Relaxed surfaces of Mg2SnSiAs4 (I-4)

Miller indices refer to the conventional cell with roughly a = 6.0 Å, c = 11.5 Å. A slab's termination, or an adsorbate's site, needn't be the most stable one. Unless it was free, the lattice is the bulk crystal's, which may come from another functional.

A (114) slab (20 As, 10 Mg, 5 Si and 5 Sn atoms), relaxed in r2SCAN+rVV10 with the first 12 atoms held:
40
Lattice="8.4573 0 0 4.2287 10.1622 0 0 0 26.0423" pbc="T T F"
As 4.389 0.539 11.762
As 8.297 0.52 11.774
Mg 4.229 3.124 11.849
Sn 8.457 3.124 11.849
As 6.332 4.092 13.013
Si 6.343 6.445 13.021
Mg 10.572 6.445 13.021
As 2.126 3.825 13.191
As 4.389 7.182 14.106
As 8.297 7.163 14.119
Mg 4.229 9.767 14.193
Sn 8.457 9.767 14.193
As 2.179 1.04 8.222
As 10.525 10.053 8.325
Mg 4.652 1.735 8.582
Mg 8.183 1.407 8.876
Si 2.153 3.161 9.035
Sn 4.26 6.911 9.021
As 8.471 4.015 9.336
As 4.141 4.165 9.391
Mg 8.486 6.561 9.966
Si 10.521 9.791 10.632
Mg 6.387 9.922 10.636
As 10.716 7.459 10.722
As 6.229 7.325 10.821
As 6.328 0.494 15.406
Si 2.06 3.062 15.369
As 2.177 0.643 15.487
Mg 6.468 3.121 15.564
As 4.012 3.77 16.453
Sn 4.106 6.384 16.586
Mg 8.06 6.299 16.714
As 8.815 3.622 16.828
Si 9.809 9.733 17.379
As 3.157 0.351 17.736
As 10.325 7.414 17.79
As 5.992 6.487 18.292
Mg 5.319 8.932 18.324
Sn 2.506 3.043 18.599
As 11.166 9.296 19.193

A (102) slab (20 As, 10 Mg, 5 Si and 5 Sn atoms), relaxed in r2SCAN+rVV10 with the first 8 atoms held:
40
Lattice="5.9802 0 0 0 16.4325 0 0 0 22.8189" pbc="T T F"
As 1.601 5.695 11.261
Mg 0 3.619 11.415
Mg 0 7.727 11.415
As 1.373 9.925 11.413
Si 0 11.835 11.415
As 1.389 13.734 11.428
Sn 0 15.943 11.415
As 1.617 1.554 11.558
As 1.815 10.024 6.941
As 1.4 1.601 7.041
As 1.622 14.368 7.05
As 1.824 5.787 7.308
Mg 0.41 8.001 7.67
Mg 0.468 12.083 7.659
Si 0.436 16.071 7.829
Sn 0.307 3.774 7.869
Sn 2.915 9.927 9.245
As 4.573 16.091 9.217
Mg 2.909 1.639 9.27
Si 2.993 5.845 9.347
Mg 2.971 13.986 9.311
As 4.27 3.848 9.421
As 4.383 7.727 9.352
As 4.601 11.936 9.492
As 4.531 11.768 13.274
As 4.398 3.314 13.477
Sn 2.994 5.481 13.486
Mg 2.951 9.715 13.501
As 4.357 15.98 13.502
Si 2.924 1.438 13.573
As 4.514 7.621 13.587
Mg 2.893 13.808 13.601
Si 0.368 7.54 14.924
Mg 0.393 3.317 15.146
Sn 0.401 11.669 15.059
Mg 0.444 15.793 15.146
As 1.494 5.672 15.637
As 1.973 1.374 15.655
As 1.462 9.381 15.748
As 1.666 13.596 15.959

A (110) slab (12 As, 6 Mg, 3 Si and 3 Sn atoms), relaxed in r2SCAN+rVV10 with the first 8 atoms held:
24
Lattice="7.0445 0 0 -1.9678 6.7641 0 0 0 25.0638" pbc="T T F"
Mg 3.522 0 11.4
As 5.937 1.032 11.411
Si -0.984 3.382 11.4
As 1.238 4.157 11.389
As 5.019 4.178 13.354
Mg 0 0 13.514
Sn 2.538 3.382 13.514
As 2.467 0.778 13.675
As 1.566 4.335 6.813
As 5.861 0.585 7.031
Mg -0.7 3.19 7.533
Si 1.846 6.388 7.651
As 2.503 0.872 9.097
Mg 2.476 3.502 9.153
Sn 0.033 0.004 9.276
As 4.967 4.173 9.486
As 1.422 4.425 15.625
Si 3.512 0.02 15.66
As 5.738 0.831 15.656
Mg 6.026 3.453 15.711
Sn -1.736 6.366 17.331
Mg 2.865 3.233 17.395
As 2.596 0.634 17.728
As 5.176 4.039 18.174

A (121) slab (16 As, 8 Mg, 4 Si and 4 Sn atoms), relaxed in r2SCAN+rVV10 with the first 13 atoms held:
32
Lattice="7.0445 0 0 0.5706 10.9921 0 0 0 24.3868" pbc="T T F"
As 4.564 0.954 10.217
Mg 6.061 5.562 10.413
As 3.646 4.605 10.799
Mg 5.077 9.497 11.063
As 2.61 8.717 11.214
Si 3.522 2.44 11.714
As 1.301 1.729 12.022
Sn 2.538 6.375 12.364
As 7.103 5.702 12.819
Mg 1.555 10.31 13.015
As 6.184 9.353 13.402
Mg 7.045 3.254 13.665
As 4.578 2.473 13.816
Sn 5.237 6.616 7.234
As 2.625 7.382 7.464
As 1.542 10.788 8.039
Mg 4.027 10.141 8.433
As 6.865 4.044 8.45
Mg 2.102 5.121 8.705
Si 1.461 8.681 9.089
As 6.186 8.096 9.228
Sn 7.066 1.716 9.668
Si 6.067 7.286 14.449
As 3.815 6.351 14.716
Sn 4.588 0.121 14.911
Mg 2.983 3.849 15.277
As 2.782 10.285 15.4
Mg 2.143 7.884 15.926
Si 0.741 0.802 16.213
As 0.695 3.038 16.302
As 6.733 7.922 16.72
As 6.556 10.455 17.066

A (305) slab (28 As, 14 Mg, 7 Si and 7 Sn atoms), relaxed in r2SCAN+rVV10 with the first 21 atoms held:
56
Lattice="5.9802 0 0 -2.9901 22.5657 0 0 0 24.4418" pbc="T T F"
As -1.601 12.185 10.403
Si 2.99 10.292 10.563
As 4.363 8.389 10.734
Mg 2.99 6.201 10.936
As 4.591 4.164 10.967
Mg 2.99 2.11 11.309
As 4.607 0.067 11.639
Sn 0 20.585 11.683
As 1.389 18.386 11.896
Si 0 16.494 12.056
As 1.373 14.591 12.228
Mg 0 12.402 12.429
As 1.601 10.365 12.46
Mg 0 8.311 12.802
As 1.617 6.268 13.133
Sn 0 4.22 13.176
As 1.389 2.021 13.389
Si 0 0.129 13.549
As -1.617 20.792 13.721
Mg 2.99 18.604 13.922
As -1.389 16.566 13.953
As 1.414 22.308 7.172
As 4.528 4.242 7.264
As 1.602 18.623 7.456
Sn 3.369 2.04 7.815
As 1.807 14.289 7.787
Si 0.451 20.415 8.101
Mg 0.458 16.412 8.299
As 1.847 10.143 8.521
As 1.566 5.912 8.651
Mg 0.397 12.341 8.695
Si 0.011 4.157 9.048
Sn 0.386 8.107 9.152
As 1.276 2.146 9.274
Mg 2.926 22.51 9.351
As -1.399 20.522 9.489
Mg 2.951 18.446 9.734
Sn 2.93 14.377 10.08
As -1.393 16.424 10.145
Mg 2.961 14.566 14.314
As -1.433 12.492 14.622
Sn 3.021 10.353 14.68
As 4.438 8.174 14.919
Mg 3.347 1.855 15.023
Si 2.919 6.342 15.113
As 4.219 4.344 15.199
Mg 0.503 20.719 15.326
As 5.076 0.162 15.693
Sn 0.479 16.678 15.715
Si 0.403 12.567 15.959
As 1.784 18.671 16.349
Mg 0.14 5.096 16.623
Mg 0.459 8.484 16.552
As 1.514 14.451 16.613
As 1.578 10.799 16.848
As 2.038 6.537 17.269

A (100) slab (16 As, 8 Mg, 4 Si and 4 Sn atoms), relaxed in r2SCAN+rVV10:
32
Lattice="5.9802 0 0 0 11.2683 0 0 0 26.0691" pbc="T T F"
As 1.796 3.373 7.076
As 3.904 1.926 7.171
Sn 2.583 11.136 8.328
Si 5.961 2.677 8.606
Mg 2.693 5.192 8.665
Mg 0.515 9.273 9.126
As 4.703 4.229 9.89
As 1.193 1.299 10.071
As 1.703 7.156 10.084
As 4.238 9.975 10.12
Mg 2.946 2.766 11.362
Si 3.07 8.491 11.498
Sn 0.05 5.703 11.559
Mg 5.83 11.225 11.76
As 4.469 7.26 12.909
As 1.589 9.694 12.95
As 1.401 4.06 13.119
As 4.502 1.626 13.16
Mg 3.141 5.591 14.309
Sn 2.94 0.069 14.51
Si 5.901 2.857 14.571
Mg 0.044 8.4 14.707
As 4.732 4.341 15.949
As 1.288 1.521 15.985
As 1.797 6.933 15.998
As 4.268 9.863 16.179
Mg 2.475 3.639 16.943
Mg 0.297 10.826 17.404
Si 3.009 8.311 17.463
Sn 0.407 5.502 17.741
As 5.066 7.561 18.898
As 1.194 9.007 18.993

A (305) slab (28 As, 14 Mg, 7 Si and 7 Sn atoms), relaxed in r2SCAN+rVV10 with the first 21 atoms held:
56
Lattice="5.9802 0 0 -2.9901 22.5657 0 0 0 24.4298" pbc="T T F"
Sn 2.99 10.421 10.52
As -1.373 12.47 10.476
As 4.38 8.222 10.733
Si 2.99 6.33 10.893
As 4.363 4.427 11.065
As 4.591 0.201 11.297
Mg 2.99 2.239 11.266
Mg 0 20.714 11.639
Sn 0 16.623 12.013
As 1.617 18.671 11.969
As 1.389 14.424 12.226
Si 0 12.531 12.386
As 1.373 10.629 12.558
As 1.601 6.403 12.79
Mg 0 8.44 12.759
Mg 0 4.349 13.133
Sn 0 0.258 13.506
As 1.617 2.306 13.463
As -1.601 20.625 13.719
Si 2.99 18.733 13.879
As -1.617 16.83 14.051
As 4.866 0.14 7.399
As 1.429 18.403 7.472
As 1.624 14.73 7.808
Mg 3.654 2.406 8.04
Sn 0.369 20.688 8.075
As 1.886 10.38 8.201
Si 0.454 16.508 8.43
Mg 0.507 12.472 8.663
Sn -0.209 4.355 8.79
As 1.775 6.156 8.841
Mg 0.449 8.402 9.021
As 1.362 2.198 9.27
Si 0.105 0.242 9.415
As -1.666 20.794 9.604
Mg 2.92 18.594 9.683
As -1.399 16.612 9.808
Mg 2.984 14.501 10.093
As -1.442 12.587 14.261
Mg 2.905 14.658 14.376
Mg 2.932 10.564 14.665
Sn 2.913 6.379 15.034
As 4.494 8.475 14.957
As 4.166 4.15 15.354
Si 2.754 2.228 15.478
Mg 0.426 20.673 15.463
Mg 0.457 16.762 15.702
As 4.687 0.67 15.828
Sn 0.414 12.619 16.045
As 2.04 18.791 15.997
Si 0.311 8.475 16.338
As 1.671 14.646 16.738
Mg 0.246 4.257 16.852
As 1.46 10.375 16.949
As 0.889 1.665 17.039
As 1.412 6.629 17.19

A (132) slab (24 As, 12 Mg, 6 Si and 6 Sn atoms), relaxed in r2SCAN+rVV10 with the first 22 atoms held:
48
Lattice="7.0445 0 0 3.109 15.9543 0 0 0 25.4975" pbc="T T F"
Si 3.522 3.362 10.746
Sn 2.538 7.351 10.746
Mg 8.599 11.34 10.746
Mg 7.615 15.328 10.746
As 5.149 14.583 11.022
As 1.301 2.711 11.166
As 7.103 6.761 11.304
As 6.184 10.458 11.283
Mg 0.984 0.495 12.538
Mg 7.045 4.483 12.538
Si 6.061 8.472 12.538
Sn 5.077 12.46 12.538
As 4.578 3.738 12.815
As 3.839 7.821 12.959
As 2.597 11.87 13.097
As 8.723 15.568 13.076
Sn 4.506 1.615 14.331
Mg 3.522 5.604 14.331
Mg 2.538 9.593 14.331
Si 8.599 13.581 14.331
As 7.116 8.848 14.607
As 6.377 12.93 14.752
As 0.717 0.622 7.43
Mg 6.192 15.763 8.215
Si 2.979 14.741 8.486
As 8.04 13.715 8.736
Sn 6.924 2.728 8.882
As 4.751 13.314 8.963
As 2.277 9.387 9.131
Mg 5.942 5.472 9.342
As 3.382 5.27 9.35
Mg 4.424 10.622 9.417
As 4.555 1.666 9.53
As 1.142 4.721 14.718
As 2.019 1.125 15.098
Mg 4.726 14.644 15.847
Sn 7.121 6.653 15.978
Mg 5.836 10.633 15.954
Si 0.867 2.962 16.208
As 9.4 13.788 16.547
As 5.862 1.842 16.609
As 4.762 5.908 16.714
As 3.535 9.745 16.929
Sn 8.491 11.411 17.152
Si 3.253 7.479 17.274
Mg 4.105 3.518 17.453
As 1.67 3.903 18.31
As 1.401 6.406 18.281

A (001) slab with As6MgSiSn2 beyond the crystal's formula (10 As, 3 Mg, 2 Si and 3 Sn atoms), relaxed in r2SCAN+rVV10:
18
Lattice="5.9802 0 0 0 5.9802 0 0 0 28.5995" pbc="T T F"
Sn 2.337 2.61 8.471
As 0.311 0.605 8.87
As 1.532 4.851 10.123
As 4.319 1.658 10.188
Si 3.014 0.155 11.482
Mg 5.955 3.236 11.483
As 1.629 1.607 12.744
As 4.353 4.778 12.848
Sn 0.007 0.234 14.299
Mg 3.013 3.133 14.298
As 1.424 4.545 15.74
As 4.595 1.822 15.862
Mg 2.969 0.157 17.112
Si 0.055 3.229 17.116
As 4.542 4.523 18.427
As 1.349 1.734 18.456
As 5.602 0.521 19.728
Sn 3.581 2.532 20.129

A (001) slab with As4MgSn beyond the crystal's formula (12 As, 5 Mg, 2 Si and 3 Sn atoms, net moment 1.9 μB), relaxed in r2SCAN+rVV10:
22
Lattice="5.9802 0 0 0 5.9802 0 0 0 28.5995" pbc="T T F"
As 0.81 2.137 7.299
As 5.17 3.843 7.299
Mg 0 0 8.624
Sn 2.99 2.99 8.625
As 4.334 1.328 10.146
As 1.646 4.652 10.146
Mg 0 2.99 11.373
Si 2.99 0 11.52
As 1.592 1.411 12.786
As 4.388 4.569 12.786
Sn 0 0 14.3
Mg 2.99 2.99 14.3
As 4.569 1.592 15.814
As 1.411 4.388 15.814
Si 0 2.99 17.079
Mg 2.99 0 17.227
As 1.328 1.646 18.454
As 4.652 4.334 18.454
Mg 0 0 19.976
Sn 2.99 2.99 19.975
As 3.843 0.81 21.301
As 2.137 5.17 21.301

A (001) slab with As6Mg3Si beyond the crystal's formula (10 As, 5 Mg, 2 Si and 1 Sn atoms), relaxed in r2SCAN+rVV10:
18
Lattice="5.9802 0 0 0 5.9802 0 0 0 28.5995" pbc="T T F"
As 2.715 2.51 8.791
Mg 0.831 0.665 9.385
As 4.309 1.268 10.169
As 1.651 4.28 10.194
Si 3.067 5.681 11.473
Mg 5.871 2.927 11.558
As 1.578 1.152 12.64
As 4.304 4.393 12.964
Mg 2.996 2.597 14.297
Sn 0.018 5.822 14.295
As 1.378 4.083 15.646
As 4.622 1.348 15.942
Mg 2.873 5.624 17.046
Si 0.034 2.884 17.119
As 1.473 1.439 18.344
As 4.493 4.096 18.484
Mg 5.099 0.63 19.205
As 3.218 2.476 19.799

A (001) slab (24 As, 12 Mg, 6 Si and 6 Sn atoms), relaxed in r2SCAN+rVV10 with the first 24 atoms held:
48
Lattice="5.9802 0 0 0 11.9605 0 0 0 31.2224" pbc="T T F"
As 1.617 1.389 12.794
As 4.363 4.591 12.794
As 1.617 7.37 12.794
As 4.363 10.571 12.794
Si 2.99 0 14.106
Mg 0 2.99 14.106
Si 2.99 5.98 14.106
Mg 0 8.97 14.106
As 4.38 1.373 15.417
As 1.601 4.607 15.417
As 4.38 7.354 15.417
As 1.601 10.587 15.417
Mg 0 0 16.923
Sn 2.99 2.99 16.923
Mg 0 5.98 16.923
Sn 2.99 8.97 16.923
As 1.373 1.601 18.428
As 4.607 4.38 18.428
As 1.373 7.581 18.428
As 4.607 10.36 18.428
Mg 2.99 0 19.74
Si 0 2.99 19.74
Mg 2.99 5.98 19.74
Si 0 8.97 19.74
As 1.886 2.407 6.952
As 4.031 3.833 7.036
Si 5.964 3.072 8.384
Mg 2.715 0.52 8.492
Mg 3.169 5.801 8.545
Si 0.883 8.252 8.918
As 1.435 10.399 9.608
As 4.72 7.67 9.729
As 4.717 1.574 9.758
As 1.322 4.427 9.808
Mg 3.014 2.982 11.219
Mg 3.035 8.986 11.238
Sn 5.959 5.979 11.33
Sn 0.028 11.916 11.291
As 4.629 1.649 21.067
As 1.331 4.419 21.086
As 1.29 10.377 21.061
As 4.651 7.597 21.196
Sn 5.148 5.296 22.328
Mg 2.664 2.617 22.43
Mg 3.261 9.447 22.4
Sn 5.955 0.034 22.689
As 2.045 0.837 24.192
As 3.892 11.183 24.192

A (110) slab (20 As, 10 Mg, 5 Si and 5 Sn atoms), relaxed in r2SCAN+rVV10 with the first 16 atoms held:
40
Lattice="7.0445 0 0 -1.9678 6.7641 0 0 0 33.5212" pbc="T T F"
As 5.019 4.178 13.354
Mg 0 0 13.514
Sn 2.538 3.382 13.514
As 2.467 0.778 13.675
Si 3.522 0 15.629
As 5.744 0.775 15.617
Mg -0.984 3.382 15.629
As 1.431 4.414 15.64
As 2.48 0.796 17.582
Sn 0 0 17.743
Mg 2.538 3.382 17.743
As 5.005 4.16 17.904
As 1.238 4.157 19.846
Mg 3.522 0 19.857
As 5.937 1.032 19.869
Si -0.984 3.382 19.857
As 1.56 4.326 6.799
As 5.871 0.567 7.012
Mg -0.699 3.168 7.535
Si 1.856 6.376 7.638
As 2.513 0.857 9.086
Mg 2.494 3.489 9.121
Sn -1.923 6.746 9.254
As 4.978 4.154 9.494
Mg 3.525 0.009 11.403
As 5.958 1.01 11.393
Si 6.065 3.362 11.42
As 1.247 4.138 11.354
As 5.024 4.164 21.83
Mg 0.001 0.007 21.973
Sn 2.542 3.361 21.954
As 2.483 0.757 22.14
As 5.747 0.815 24.122
As 1.439 4.402 24.077
Si 1.556 6.762 24.124
Mg -0.998 3.434 24.182
Mg 2.877 3.207 25.845
Sn -1.722 6.345 25.787
As 2.607 0.61 26.19
As 5.181 4.021 26.635

A (102) slab (32 As, 16 Mg, 8 Si and 8 Sn atoms), relaxed in r2SCAN+rVV10 with the first 30 atoms held:
64
Lattice="5.9802 0 0 0 16.4325 0 0 0 28.9702" pbc="T T F"
Mg 0 3.619 11.415
Mg 0 7.727 11.415
As 1.373 9.925 11.413
Si 0 11.835 11.415
As 1.389 13.734 11.428
Sn 0 15.943 11.415
As 1.617 1.554 11.558
As 4.591 11.735 13.311
Si 2.99 1.443 13.465
As 4.38 3.341 13.478
Sn 2.99 5.551 13.465
Mg 2.99 9.659 13.465
Mg 2.99 13.767 13.465
As 4.363 15.964 13.464
As 4.607 7.594 13.608
As 1.601 1.342 15.362
Mg 0 3.374 15.516
As 1.373 5.572 15.514
Si 0 7.482 15.516
As 1.389 9.381 15.529
Sn 0 11.591 15.516
Mg 0 15.699 15.516
As 1.617 13.634 15.659
As 4.591 7.382 17.412
Sn 2.99 1.198 17.566
Mg 2.99 5.306 17.566
Mg 2.99 9.414 17.566
As 4.363 11.612 17.564
Si 2.99 13.522 17.566
As 4.38 15.421 17.579
As 1.823 10.033 6.93
As 1.602 14.344 7.023
As 1.435 1.584 7.07
As 1.836 5.814 7.275
Mg 0.41 8.017 7.663
Mg 0.442 12.063 7.66
Si 0.445 16.055 7.826
Sn 0.355 3.783 7.863
Sn 2.9 9.922 9.249
As 4.577 16.082 9.219
Mg 2.942 1.651 9.279
Si 3.017 5.858 9.316
As 4.395 7.743 9.347
Mg 2.951 13.984 9.29
As 4.3 3.859 9.395
As 4.582 11.94 9.505
As 1.628 5.698 11.226
As 4.633 3.233 17.735
As 1.554 13.445 19.434
As 1.421 4.975 19.631
Sn 0.02 7.143 19.624
As 1.374 1.215 19.654
As 1.531 9.295 19.738
Mg 5.953 11.387 19.665
Si 5.917 3.111 19.753
Mg 5.882 15.487 19.752
Si 3.377 9.215 21.061
Sn 3.408 13.36 21.229
Mg 3.425 1.053 21.309
Mg 3.39 4.986 21.307
As 4.966 3.047 21.843
As 4.502 7.347 21.776
As 4.463 11.059 21.894
As 4.669 15.297 22.113
